Relaxed point defects in FeCo3B4 (Pm)

Each is one defect in a periodic cell, named by the atoms that it adds and removes. Nearby atoms may have rearranged, and its site needn't be the most stable one. Unless it was free, the lattice is the bulk crystal's, which may come from another functional.

Ga in place of one Fe atom (B48Co36Fe11Ga, net moment 9.3 μB), relaxed in r2SCAN:
96
Lattice="-7.7928 0 -5.1542 7.8948 0 -5.2442 -0.051 -9.0355 5.1992" pbc="T T T"
B 0.053 -1.546 -8.8
B -0.938 0 -8.414
Co 1.052 -3.02 -7.826
Co -2.878 0 -7.781
Co 1.026 0 -7.795
Co -0.923 -4.518 -7.059
Co 2.993 -1.501 -7.094
Co -0.919 -1.526 -7.013
B 1.072 -4.514 -6.335
B -2.853 -1.51 -6.303
B 1.073 -1.515 -6.316
B 5.801 0 -6.067
B 2.024 -3.013 -5.974
B -5.727 0 -6.006
B -1.913 -3.02 -5.945
B -1.899 0 -5.939
B 2.008 0 -5.949
Fe 0.067 -6.003 -5.193
Fe -3.871 -2.998 -5.176
Fe 0.064 -3.029 -5.197
Fe 3.995 -2.998 -5.225
Fe -3.854 0 -5.182
Fe 0.064 0 -5.192
Fe 3.956 0 -5.223
Co -1.894 -7.582 -4.46
Co 1.929 -7.603 -4.486
Co 2.011 -4.514 -4.461
Co 1.998 -1.516 -4.455
Co 5.949 -1.453 -4.505
Co -1.932 -4.511 -4.435
Co -1.921 -1.515 -4.436
Co -5.915 -1.433 -4.442
B -3.904 -4.515 -3.666
B 0.01 -4.521 -3.691
B 3.94 -4.52 -3.71
B -3.921 -1.504 -3.678
B 0.014 -1.51 -3.689
B 3.942 -1.504 -3.718
B 0.002 -7.49 -3.6
B 2.948 -6.024 -3.364
B 2.965 -3.019 -3.365
B 6.863 -3.021 -3.386
B -0.963 0 -3.354
B 2.962 0 -3.364
B -4.879 -6.017 -3.32
B -0.98 -6.015 -3.341
B -4.896 -3.011 -3.319
B -0.966 -3.013 -3.334
B -4.904 0 -3.312
Co -2.925 -6.027 -2.603
Co 1.001 -6.016 -2.627
Co 4.911 -6.034 -2.649
Co -2.933 -3.001 -2.604
Co 0.99 -3.025 -2.628
Co 4.918 -3.008 -2.648
Co -2.945 0 -2.647
Co 1.006 0 -2.616
Co -4.872 -7.509 -1.851
Co 2.942 -7.535 -1.894
Co -0.974 -4.517 -1.859
Co 2.959 -4.521 -1.874
Co 2.971 -1.526 -1.896
Co -0.97 -7.509 -1.813
Co -4.885 -4.514 -1.829
Co -0.951 -1.476 -1.832
B -6.777 -7.475 -1.155
B 4.914 -7.514 -1.179
B 4.943 -4.524 -1.159
B 1.067 -1.56 -1.2
B -2.904 -7.525 -1.104
B 1.022 -7.521 -1.117
B -2.901 -4.512 -1.114
B 1.021 -4.522 -1.136
B -2.93 -1.521 -1.134
B 1.973 -6.023 -0.774
B 5.896 -6.028 -0.794
B 1.965 -3.028 -0.763
B -5.878 -6.008 -0.718
B -1.964 -6.015 -0.745
B -1.948 -3.008 -0.749
Ga -0.059 0 -0.058
Fe -3.922 -6.037 0.023
Fe 0.013 -6.007 0.002
Fe 3.944 -6.037 -0.026
Fe 0.016 -3.033 0.006
Co 1.947 -7.52 0.744
Co 1.96 -4.522 0.738
Co -1.972 -7.52 0.763
Co -1.983 -4.524 0.764
B -3.972 -7.532 1.521
B -0.037 -7.525 1.511
B 3.891 -7.532 1.481
B -0.041 -4.515 1.508
B -1.017 -6.023 1.866
Co 0.939 -6.011 2.571
Co -1.002 -7.559 3.368

Ga in place of one Co atom (B48Co35Fe12Ga, net moment 10.8 μB), relaxed in r2SCAN:
96
Lattice="-7.7928 0 -5.1542 7.8948 0 -5.2442 -0.051 -9.0355 5.1992" pbc="T T T"
B 0.071 -1.493 -8.889
B -0.938 -0.013 -8.524
Co 1.043 -3.001 -7.829
Co -0.91 -4.514 -7.058
Co -0.922 -1.494 -7.055
Co 3.007 -1.521 -7.068
B 1.052 -4.509 -6.343
B -2.859 -1.507 -6.309
B 1.071 -1.509 -6.337
B 2.01 -3.018 -5.97
B -5.842 -0.035 -6.027
B 2.019 -0.006 -5.97
B 5.943 -0.002 -5.986
B -1.902 -3.007 -5.95
B -1.922 0 -5.94
Fe 0.066 -8.976 -5.196
Fe 0.066 -6.083 -5.196
Fe -3.86 -3.011 -5.177
Fe 0.063 -3.007 -5.204
Fe 3.983 -3.012 -5.222
Fe 0.063 -0.011 -5.209
Fe 3.986 -0.014 -5.226
Co 1.994 -4.547 -4.473
Co 2 -1.515 -4.467
Co 5.93 -1.504 -4.48
Co -1.961 -7.53 -4.444
Ga 1.936 -7.53 -4.396
Co -1.913 -4.52 -4.435
Co -5.85 -1.477 -4.428
Co -1.934 -1.506 -4.439
B -3.907 -4.515 -3.666
B 0.02 -4.53 -3.69
B 3.946 -4.499 -3.714
B -3.898 -1.524 -3.67
B 0.012 -1.518 -3.699
B 3.936 -1.509 -3.711
B -0.129 -7.53 -3.621
B 2.954 -3.014 -3.363
B 6.879 -3.003 -3.378
B -0.964 -0.01 -3.351
B 2.956 -0.007 -3.375
B -4.888 -6.017 -3.33
B -0.989 -6.011 -3.324
B 3.031 -5.969 -3.276
B -4.89 -3.01 -3.318
B -0.964 -3.02 -3.333
B -4.813 -0.055 -3.231
Co 0.987 -0.015 -2.669
Co -2.945 -9.03 -2.589
Co 1.007 -9.008 -2.632
Co 1.007 -6.052 -2.632
Co -2.945 -6.029 -2.589
Co 4.941 -6.004 -2.621
Co -2.927 -3.018 -2.598
Co 0.992 -3.023 -2.63
Co 4.917 -3.005 -2.643
Co -2.903 -0.019 -2.576
Co 2.975 -7.53 -1.874
Co -0.973 -4.53 -1.855
Co 2.956 -4.503 -1.869
Co -0.961 -1.51 -1.859
Co 2.956 -1.515 -1.878
Co -4.909 -7.53 -1.847
Co -0.99 -7.53 -1.805
Co -4.887 -4.508 -1.833
B -6.868 -7.53 -1.213
B 4.951 -7.53 -1.155
B -2.928 -7.53 -1.103
B 1.021 -7.53 -1.122
B -2.91 -4.517 -1.109
B 1.02 -4.515 -1.138
B 4.953 -4.507 -1.149
B -2.891 -1.516 -1.104
B 1.001 -1.515 -1.144
B -5.893 -5.989 -0.828
B 1.968 -6.018 -0.771
B 5.892 -6.021 -0.787
B -1.953 -3.016 -0.75
B 1.959 -3.006 -0.771
B -1.973 -6.023 -0.741
Fe -3.951 -8.993 0.035
Fe -3.951 -6.066 0.035
Fe 0.012 -6.013 -0.01
Fe 3.935 -6.01 -0.027
Fe 0.012 -3.016 -0.005
Co 1.949 -7.53 0.726
Co 1.949 -4.509 0.732
Co -1.97 -7.53 0.755
Co -1.985 -4.518 0.76
B -0.03 -7.53 1.492
B 3.88 -7.53 1.47
B -0.039 -4.505 1.5
B -3.851 -7.53 1.595
B -1.015 -6.014 1.849
Co 0.936 -6.009 2.53
Co -1.024 -7.53 3.313

Ga in place of one B atom (B47Co36Fe12Ga, net moment 12.8 μB), relaxed in r2SCAN:
96
Lattice="-7.7928 0 -5.1542 7.8948 0 -5.2442 -0.051 -9.0355 5.1992" pbc="T T T"
Fe 0.126 0 -10.371
B 0.038 -1.522 -8.892
B -0.97 0 -8.545
Ga 2.857 0 -8.522
Co 1.029 -3.006 -7.814
Co -2.887 0 -7.812
Co 0.853 0 -7.711
Co -0.916 -4.513 -7.057
Co 3.017 -1.628 -6.978
Co -0.946 -1.533 -7.048
B 1.06 -4.514 -6.348
B -2.853 -1.516 -6.326
B 1.057 -1.524 -6.307
B -1.898 -3.019 -5.954
B -1.891 0 -5.967
B 2.043 0 -5.986
B 5.96 0 -5.987
B 2.001 -3.035 -5.939
B -5.828 0 -5.895
Fe -3.822 0 -5.25
Fe 0.037 -5.997 -5.219
Fe -3.848 -3.043 -5.197
Fe 0.063 -3.024 -5.195
Fe 3.994 -3.039 -5.2
Fe 0.061 0 -5.21
Fe 3.989 0 -5.236
Co 1.948 -7.371 -4.545
Co 1.992 -4.543 -4.461
Co -5.896 -1.665 -4.5
Co -1.915 -1.516 -4.451
Co 2 -1.501 -4.455
Co 5.911 -1.513 -4.488
Co -1.933 -7.522 -4.443
Co -1.916 -4.519 -4.434
B -0.013 -7.513 -3.693
B -3.907 -4.525 -3.66
B 0.013 -4.522 -3.684
B 3.936 -4.51 -3.705
B -3.811 -1.607 -3.686
B 0.02 -1.507 -3.69
B 3.932 -1.51 -3.708
B 2.95 -3.016 -3.358
B 6.867 -3.017 -3.38
B 2.954 0 -3.361
B -4.893 -6.02 -3.313
B -0.976 -6.018 -3.335
B 2.97 -6.014 -3.348
B -4.873 -3.021 -3.303
B -0.958 -3.018 -3.336
B -0.948 0 -3.338
Co -2.939 -6.016 -2.599
Co 0.978 -6.03 -2.614
Co 4.942 -5.997 -2.646
Co -2.902 -3.039 -2.601
Co 0.994 -3.018 -2.638
Co 4.905 -3.019 -2.644
Co -2.844 0 -2.585
Co 0.997 0 -2.619
Co -0.967 -4.522 -1.858
Co 2.95 -4.535 -1.879
Co -0.95 -1.516 -1.856
Co 2.947 -1.504 -1.881
Co -4.897 -7.531 -1.836
Co -0.997 -7.502 -1.849
Co 2.966 -7.407 -1.779
Co -4.894 -4.5 -1.835
B 4.958 -7.524 -1.163
B 4.95 -4.517 -1.159
B 1.009 -1.508 -1.172
B -6.835 -7.528 -1.127
B -2.904 -7.52 -1.127
B 1.006 -7.512 -1.108
B -2.894 -4.518 -1.114
B 1.009 -4.521 -1.149
B -2.886 -1.512 -1.118
B -5.871 -5.998 -0.778
B -1.949 -6.016 -0.755
B 5.885 -6.017 -0.799
B -1.958 -3.018 -0.754
B 1.973 -3.037 -0.823
B 1.95 -6.001 -0.739
Fe -3.899 -5.993 0.002
Fe 0.012 -6.012 0.004
Fe 3.943 -5.996 -0.001
Fe -0.014 -3.038 -0.019
Co -1.966 -7.519 0.748
Co 1.949 -7.535 0.744
Co 1.941 -4.493 0.738
Co -1.967 -4.517 0.765
B -0.031 -7.528 1.509
B 3.881 -7.526 1.491
B -3.862 -7.428 1.513
B -0.038 -4.513 1.515
B -1.009 -6.018 1.863
Co 0.943 -6.017 2.561
Co -1.001 -7.52 3.343
